Relaxed structures from a DFT study of W on Al's site at the intrinsic stacking fault on (111) in Al (Fm-3m)

They can include metastable forms, forms that only their symmetry keeps from distorting, and reference structures, such as a clean host or a free molecule. Many lattices were held, and may come from another functional. Learned potentials proposed many of the starting structures, and made any amorphous part.

A periodic cell with the fault and a point defect at one site (131 Al and 1 W atoms), relaxed in r2SCAN:
132
Lattice="8.4618 -4.8854 0 0 9.7708 0 0 0 25.3872" pbc="T T T"
Al 5.64 -3.255 2.286
Al 8.459 -3.255 2.287
Al 4.235 -0.817 2.285
Al 7.05 -0.814 2.286
Al 2.823 1.63 2.287
Al 5.643 1.63 2.286
Al 1.41 4.076 2.285
Al 4.233 4.072 2.286
Al 7.047 4.069 2.285
Al 0.001 6.512 2.286
Al 2.82 6.512 2.286
Al 1.41 8.953 2.287
Al 2.825 -1.627 4.596
Al 5.643 -1.629 4.595
Al 1.41 0.814 4.618
Al 4.232 0.81 4.596
Al 7.051 0.814 4.582
Al 0.003 3.26 4.596
Al 2.817 3.26 4.596
Al 5.64 3.256 4.595
Al 8.458 3.258 4.596
Al 1.41 5.701 4.595
Al 4.231 5.7 4.582
Al 7.051 5.695 4.596
Al 4.241 -2.448 6.893
Al 7.058 -2.447 6.893
Al 2.825 -0.002 6.934
Al 5.651 -0.006 6.893
Al 1.41 2.448 6.934
Al 4.224 2.439 6.893
Al 7.041 2.437 6.893
Al 0 4.897 6.893
Al 2.82 4.897 6.893
Al 5.631 4.879 6.893
Al 8.458 4.883 6.934
Al 1.41 7.336 6.893
Al 4.288 -0.847 9.18
Al 7.088 -0.829 9.2
Al 5.61 1.605 9.2
Al 8.457 1.667 9.2
Al 6.994 4.038 9.18
Al 1.41 4.137 9.18
Al 4.195 4.056 9.2
Al 5.672 6.49 9.2
Al 2.826 6.553 9.2
Al 1.41 -0.789 9.257
Al 0.022 1.616 9.257
Al 2.798 1.616 9.257
Al 2.827 -1.586 11.503
Al 5.643 -1.629 11.495
W 1.41 0.814 11.534
Al 4.197 0.787 11.503
Al 7.051 0.814 11.501
Al 0.04 3.241 11.503
Al 2.78 3.241 11.503
Al 5.64 3.256 11.495
Al 8.455 3.3 11.503
Al 1.41 5.701 11.495
Al 4.231 5.7 11.501
Al 7.085 5.673 11.503
Al 4.294 -0.851 13.846
Al 1.41 -0.805 13.794
Al 7.081 -0.826 13.807
Al 0.008 1.624 13.794
Al 2.813 1.624 13.794
Al 5.617 1.609 13.807
Al 8.457 1.66 13.807
Al 6.988 4.035 13.846
Al 1.41 4.144 13.846
Al 4.202 4.06 13.807
Al 2.825 6.545 13.807
Al 5.666 6.494 13.807
Al 2.823 -1.627 16.129
Al 5.652 -1.634 16.137
Al 1.41 0.814 16.133
Al 4.231 0.811 16.129
Al 7.051 0.814 16.12
Al 0.003 3.259 16.129
Al 2.818 3.259 16.129
Al 5.631 3.251 16.137
Al 8.459 3.258 16.129
Al 1.41 5.712 16.137
Al 4.231 5.7 16.12
Al 7.051 5.696 16.129
Al 4.235 -2.446 18.438
Al 7.052 -2.443 18.442
Al 2.826 -0.003 18.429
Al 5.646 -0.002 18.438
Al 1.41 2.45 18.429
Al 4.23 2.442 18.442
Al 7.048 2.439 18.438
Al -0.001 4.89 18.438
Al 2.821 4.89 18.438
Al 5.636 4.884 18.438
Al 8.456 4.882 18.429
Al 1.41 7.329 18.442
Al 8.459 -3.256 20.749
Al 2.823 1.63 20.749
Al 1.41 8.954 20.749
Al 5.641 -3.256 20.752
Al 4.232 -0.815 20.751
Al 7.05 -0.814 20.752
Al 5.642 1.629 20.752
Al 1.41 4.073 20.751
Al 4.232 4.071 20.752
Al 7.05 4.07 20.751
Al 0.001 6.513 20.752
Al 2.82 6.513 20.752
Al 5.64 -1.628 23.056
Al 8.459 -1.624 23.058
Al 1.41 0.814 23.063
Al 4.237 0.815 23.058
Al 7.051 0.814 23.057
Al 2.824 3.262 23.058
Al 5.642 3.258 23.056
Al 8.459 3.252 23.058
Al 1.41 5.698 23.056
Al 4.231 5.7 23.057
Al 7.046 5.7 23.058
Al 2.823 8.137 23.058
Al 4.231 -2.442 25.368
Al 7.051 -2.442 25.367
Al 2.823 -0.001 25.366
Al 5.64 -0.001 25.368
Al 1.41 2.446 25.366
Al 4.232 2.443 25.367
Al 7.051 2.444 25.368
Al 0.001 4.885 25.368
Al 2.82 4.885 25.368
Al 5.642 4.885 25.368
Al 8.459 4.884 25.366
Al 1.41 7.327 25.367

A periodic cell with the fault and a point defect at one site (131 Al and 1 W atoms), relaxed in r2SCAN:
132
Lattice="8.4618 -4.8854 0 0 9.7708 0 0 0 25.3872" pbc="T T T"
Al 0 0 0.001
Al 5.651 -3.262 2.279
Al 1.42 -0.82 2.312
Al 4.243 -0.823 2.282
Al 7.053 -0.799 2.282
Al 0 1.639 2.312
Al 2.811 1.623 2.279
Al 5.627 1.622 2.282
Al 1.409 4.087 2.282
Al 4.218 4.062 2.282
Al 7.042 4.066 2.312
Al 0 6.525 2.279
Al 2.835 6.508 2.282
Al 7.072 -4.083 4.622
Al 2.872 -1.658 4.58
Al 5.677 -1.644 4.594
Al 1.39 0.802 4.622
Al 4.199 0.791 4.594
Al 7.047 0.853 4.594
Al 2.785 3.241 4.594
Al 5.589 3.227 4.58
Al 0 3.317 4.58
Al 1.414 5.739 4.594
Al 4.263 5.677 4.594
Al 0 8.166 4.622
Al 7.072 -2.483 6.891
Al 4.23 -2.442 6.894
W 0 0 6.863
Al 2.776 0.002 6.891
Al 5.641 0 6.896
Al 1.389 2.403 6.891
Al 4.232 2.444 6.894
Al 7.076 2.481 6.891
Al 0 4.884 6.894
Al 2.821 4.885 6.896
Al 5.686 4.887 6.891
Al 1.386 7.366 6.891
Al 1.384 -0.799 9.141
Al 0 1.598 9.141
Al 7.078 4.086 9.141
Al 5.589 -3.227 9.199
Al 7.046 -0.856 9.185
Al 4.197 -0.789 9.185
Al 5.68 1.645 9.185
Al 2.873 1.659 9.199
Al 1.416 4.029 9.185
Al 4.264 4.097 9.185
Al 0 6.453 9.199
Al 2.782 6.53 9.185
Al 7.042 -4.066 11.462
Al 2.81 -1.623 11.507
Al 5.632 -1.619 11.507
Al 1.42 0.82 11.462
Al 4.244 0.818 11.507
Al 7.048 0.801 11.507
Al 0 3.245 11.507
Al 2.83 3.266 11.507
Al 5.651 3.263 11.507
Al 1.413 5.687 11.507
Al 4.218 5.703 11.507
Al 0 8.131 11.462
Al 5.641 -3.257 13.829
Al 1.41 -0.814 13.81
Al 4.233 -0.816 13.837
Al 7.052 -0.812 13.837
Al 0 1.628 13.81
Al 2.821 1.629 13.829
Al 5.639 1.627 13.837
Al 1.41 4.074 13.837
Al 4.229 4.07 13.837
Al 7.052 4.071 13.81
Al 0 6.513 13.829
Al 2.823 6.513 13.837
Al 7.051 -4.071 16.138
Al 2.819 -1.628 16.144
Al 5.64 -1.63 16.146
Al 1.411 0.815 16.138
Al 4.23 0.816 16.146
Al 7.053 0.814 16.146
Al 0 3.255 16.144
Al 2.822 3.255 16.146
Al 5.643 3.258 16.144
Al 1.409 5.7 16.146
Al 4.232 5.701 16.146
Al 0 8.141 16.138
Al 4.229 -2.442 18.445
Al 7.048 -2.441 18.445
Al 0 0 18.449
Al 2.824 0.002 18.445
Al 5.641 0 18.444
Al 1.413 2.444 18.445
Al 4.232 2.444 18.445
Al 7.052 2.439 18.445
Al 0 4.884 18.445
Al 2.821 4.885 18.444
Al 5.638 4.887 18.445
Al 1.41 7.325 18.445
Al 5.641 -3.257 20.757
Al 1.412 -0.815 20.756
Al 4.229 -0.814 20.755
Al 7.053 -0.816 20.755
Al 0 1.631 20.756
Al 2.821 1.629 20.757
Al 5.642 1.63 20.755
Al 1.409 4.07 20.755
Al 4.233 4.071 20.755
Al 7.049 4.07 20.756
Al 0 6.514 20.757
Al 2.82 6.516 20.755
Al 7.05 -4.07 23.062
Al 2.824 -1.63 23.06
Al 5.64 -1.629 23.06
Al 1.412 0.815 23.062
Al 4.231 0.816 23.06
Al 7.053 0.814 23.06
Al 0 3.26 23.06
Al 2.822 3.256 23.06
Al 5.638 3.255 23.06
Al 1.409 5.699 23.06
Al 4.231 5.701 23.06
Al 0 8.14 23.062
Al 4.236 -2.446 25.371
Al 7.055 -2.44 25.37
Al 2.821 -0.004 25.37
Al 5.641 0 25.36
Al 1.407 2.445 25.37
Al 4.226 2.44 25.371
Al 7.048 2.444 25.37
Al 0 4.891 25.371
Al 2.821 4.885 25.36
Al 5.64 4.881 25.37
Al 1.414 7.329 25.37

A periodic cell with the fault and a point defect at one site (131 Al and 1 W atoms), relaxed in r2SCAN:
132
Lattice="8.4618 -4.8854 0 0 9.7708 0 0 0 25.3872" pbc="T T T"
Al 2.821 0.024 0.02
Al 1.431 2.431 0.02
Al 4.21 2.431 0.02
Al 5.641 -3.257 2.281
Al 1.431 -0.778 2.281
Al 4.21 -0.778 2.281
Al 7.052 -0.814 2.281
Al 0.042 1.628 2.281
W 2.821 1.628 2.282
Al 5.599 1.628 2.281
Al 1.431 4.035 2.281
Al 4.21 4.035 2.281
Al 7.051 4.071 2.281
Al 0 6.514 2.281
Al 2.821 6.514 2.281
Al 1.43 0.826 4.54
Al 4.211 0.826 4.54
Al 2.821 3.234 4.54
Al 7.084 -4.049 4.578
Al 5.605 -1.611 4.578
Al 8.411 -1.599 4.592
Al 7.019 0.837 4.578
Al 5.692 3.286 4.592
Al 1.407 5.66 4.578
Al 4.234 5.66 4.578
Al 2.821 8.083 4.592
Al 0.036 8.159 4.578
Al 7.04 -2.435 6.892
Al 0.009 0.005 6.895
Al 2.821 -0.01 6.856
Al 5.632 0.005 6.895
Al 8.449 0.006 6.892
Al 1.402 2.448 6.856
Al 4.239 2.448 6.856
Al 7.063 2.451 6.892
Al 2.821 4.875 6.895
Al 5.654 4.892 6.892
Al 1.411 7.314 6.892
Al 4.23 7.314 6.892
Al 5.641 -3.257 9.194
Al 1.412 -0.816 9.186
Al 4.229 -0.816 9.186
Al 7.046 -0.811 9.186
Al -0.001 1.631 9.186
Al 2.821 1.628 9.168
Al 5.642 1.631 9.186
Al 1.408 4.07 9.186
Al 4.233 4.07 9.186
Al 7.057 4.074 9.186
Al 0 6.514 9.194
Al 2.821 6.508 9.186
Al 5.643 -1.627 11.502
Al 8.461 -1.628 11.505
Al 1.407 0.813 11.504
Al 4.234 0.813 11.504
Al 7.051 0.812 11.502
Al 2.821 3.26 11.504
Al 5.642 3.258 11.505
Al 8.46 3.258 11.502
Al 1.412 5.7 11.502
Al 4.229 5.7 11.502
Al 7.052 5.698 11.502
Al 2.821 8.141 11.505
Al 5.641 -3.257 13.826
Al 8.458 -3.256 13.831
Al 4.232 -0.818 13.831
Al 7.053 -0.815 13.828
Al 2.821 1.628 13.839
Al 5.645 1.629 13.831
Al 1.407 4.074 13.831
Al 4.234 4.074 13.831
Al 7.05 4.07 13.828
Al 0 6.514 13.826
Al 2.821 6.515 13.828
Al 1.409 8.953 13.831
Al 7.053 -4.072 16.145
Al 2.821 -1.629 16.147
Al 5.642 -1.627 16.145
Al 1.408 0.813 16.147
Al 4.233 0.813 16.147
Al 7.05 0.813 16.145
Al 0 3.257 16.147
Al 2.821 3.259 16.147
Al 5.642 3.257 16.147
Al 1.412 5.699 16.145
Al 4.229 5.699 16.145
Al 0 8.144 16.145
Al 7.051 -2.442 18.448
Al 2.821 -0.004 18.449
Al 5.645 -0.002 18.447
Al 8.461 0 18.448
Al 1.407 2.444 18.449
Al 4.234 2.444 18.449
Al 7.052 2.444 18.448
Al 2.821 4.89 18.447
Al 5.642 4.885 18.448
Al 8.458 4.883 18.447
Al 1.411 7.327 18.448
Al 4.23 7.327 18.448
Al 5.641 -3.257 20.751
Al 8.461 -3.261 20.76
Al 4.235 -0.813 20.76
Al 7.056 -0.817 20.761
Al 2.821 1.628 20.78
Al 5.642 1.624 20.76
Al 1.413 4.074 20.76
Al 4.228 4.074 20.76
Al 7.047 4.069 20.761
Al 0 6.514 20.751
Al 2.821 6.519 20.761
Al 1.406 8.958 20.76
Al 2.821 -1.619 23.054
Al 5.654 -1.634 23.058
Al 1.402 0.809 23.094
Al 4.239 0.809 23.094
Al 7.063 0.806 23.058
Al 0.008 3.252 23.054
Al 2.821 3.267 23.094
Al 5.633 3.252 23.054
Al 8.449 3.251 23.058
Al 1.412 5.714 23.058
Al 4.23 5.714 23.058
Al 7.04 5.691 23.058
Al 7.084 -2.465 25.37
Al 4.234 -2.403 25.37
Al 5.693 -0.03 25.356
Al 7.019 2.42 25.37
Al 0.036 4.868 25.37
Al 2.821 4.945 25.356
Al 5.605 4.868 25.37
Al 8.41 4.856 25.356
Al 1.407 7.368 25.37

A periodic cell with the fault and a point defect at one site (131 Al and 1 W atoms), relaxed in r2SCAN:
132
Lattice="8.4618 -4.8854 0 0 9.7708 0 0 0 25.3872" pbc="T T T"
Al 1.39 -0.803 2.236
Al 0 1.606 2.236
Al 7.071 4.083 2.236
Al 5.591 -3.228 2.288
Al 7.049 -0.853 2.273
Al 4.199 -0.792 2.273
Al 5.676 1.645 2.273
Al 2.871 1.658 2.288
Al 1.413 4.033 2.273
Al 4.263 4.093 2.273
Al 0 6.455 2.288
Al 2.786 6.531 2.273
Al 7.043 -4.067 4.547
Al 1.418 0.819 4.547
Al 0 8.133 4.547
Al 2.812 -1.624 4.588
Al 5.627 -1.622 4.585
Al 4.243 0.823 4.585
Al 7.053 0.799 4.585
Al 0 3.247 4.588
Al 2.835 3.263 4.585
Al 5.65 3.262 4.588
Al 1.409 5.685 4.585
Al 4.219 5.709 4.585
Al 4.225 -2.44 6.885
Al 7.048 -2.443 6.886
Al 0 0 6.865
Al 2.823 0.003 6.886
Al 5.641 0 6.895
Al 1.414 2.443 6.886
Al 4.236 2.446 6.885
Al 7.053 2.439 6.886
Al 0 4.879 6.885
Al 2.821 4.885 6.895
Al 5.639 4.889 6.886
Al 1.408 7.325 6.886
Al 5.638 -3.255 9.191
Al 1.414 -0.816 9.189
Al 4.232 -0.815 9.191
Al 7.052 -0.813 9.191
Al 0 1.633 9.189
Al 2.824 1.631 9.191
Al 5.64 1.628 9.191
Al 1.41 4.073 9.191
Al 4.23 4.07 9.191
Al 7.048 4.069 9.189
Al 0 6.51 9.191
Al 2.822 6.513 9.191
Al 7.05 -4.07 11.505
Al 2.822 -1.629 11.504
Al 5.642 -1.63 11.506
Al 1.412 0.815 11.505
Al 4.229 0.814 11.506
Al 7.052 0.816 11.506
Al 0 3.259 11.504
Al 2.82 3.256 11.506
Al 5.64 3.256 11.504
Al 1.41 5.701 11.506
Al 4.232 5.699 11.506
Al 0 8.141 11.505
Al 5.64 -3.256 13.834
Al 1.412 -0.815 13.833
Al 4.229 -0.814 13.832
Al 7.052 -0.816 13.832
Al 0 1.63 13.833
Al 2.822 1.629 13.834
Al 5.642 1.63 13.832
Al 1.41 4.07 13.832
Al 4.232 4.071 13.832
Al 7.05 4.07 13.833
Al 0 6.512 13.834
Al 2.82 6.515 13.832
Al 7.048 -4.069 16.149
Al 2.824 -1.631 16.147
Al 5.64 -1.628 16.147
Al 1.414 0.816 16.149
Al 4.232 0.815 16.147
Al 7.052 0.813 16.147
Al 0 3.261 16.147
Al 2.822 3.258 16.147
Al 5.638 3.255 16.147
Al 1.41 5.698 16.147
Al 4.23 5.701 16.147
Al 0 8.138 16.149
Al 5.641 0 18.443
Al 2.821 4.885 18.443
Al 4.236 -2.446 18.453
Al 7.053 -2.439 18.452
Al 0 0 18.473
Al 2.823 -0.003 18.452
Al 1.408 2.446 18.452
Al 4.225 2.44 18.453
Al 7.048 2.443 18.452
Al 0 4.892 18.453
Al 5.639 4.882 18.452
Al 1.414 7.328 18.452
Al 5.65 -3.262 20.75
Al 1.418 -0.819 20.791
Al 4.243 -0.823 20.753
Al 7.053 -0.799 20.753
Al 0 1.638 20.791
Al 2.812 1.624 20.75
Al 5.627 1.622 20.753
Al 1.409 4.086 20.753
Al 4.219 4.062 20.753
Al 7.043 4.067 20.791
Al 0 6.524 20.75
Al 2.835 6.508 20.753
Al 2.871 -1.658 23.05
Al 5.591 3.228 23.05
Al 0 3.315 23.05
Al 7.071 -4.083 23.102
Al 5.676 -1.645 23.065
Al 1.39 0.803 23.102
Al 4.199 0.792 23.065
Al 7.049 0.853 23.065
Al 2.786 3.24 23.065
Al 1.413 5.738 23.065
Al 4.263 5.678 23.065
Al 0 8.165 23.102
Al 7.072 -2.478 25.363
Al 4.231 -2.443 25.363
W 0 0 25.363
Al 2.779 0 25.363
Al 5.641 0 25.363
Al 1.39 2.407 25.363
Al 4.231 2.443 25.363
Al 7.072 2.478 25.363
Al 0 4.885 25.363
Al 2.821 4.885 25.363
Al 5.682 4.885 25.363
Al 1.39 7.364 25.363
